Relaxed crystal structures

HgGa4As4Se (R3m), relaxed in r2SCAN+rVV10:
{"group": "R3m", "cell": {"a": 4.026, "c": 50.365}, "sites": [["Hg", "3a", 0, 0, 0], ["Ga", "3a", 0, 0, 0.1949], ["Ga", "3a", 0, 0, 0.3992], ["Ga", "3a", 0, 0, 0.5925], ["Ga", "3a", 0, 0, 0.7971], ["As", "3a", 0, 0, 0.0503], ["As", "3a", 0, 0, 0.2436], ["As", "3a", 0, 0, 0.4479], ["As", "3a", 0, 0, 0.8457], ["Se", "3a", 0, 0, 0.6402]]}

Ga2BiP (I-42d), relaxed in r2SCAN+rVV10:
{"group": "I-42d", "cell": {"a": 5.877, "c": 11.577}, "sites": [["Ga", "8d", 0.298, 0.25, 0.125], ["Bi", "4a", 0, 0, 0], ["P", "4b", 0, 0, 0.5]]}

HgGa4As4Se (Imm2), relaxed in r2SCAN+rVV10:
{"group": "Imm2", "cell": {"a": 4.014, "b": 20.358, "c": 5.772}, "sites": [["Hg", "2a", 0, 0, 0.965], ["Ga", "4d", 0, 0.2043, -0.0038], ["Ga", "4d", 0, 0.3952, 1.0057], ["As", "4d", 0, 0.1087, 0.7437], ["As", "4d", 0, 0.301, 0.7408], ["Se", "2b", 0, 0.5, 0.7925]]}
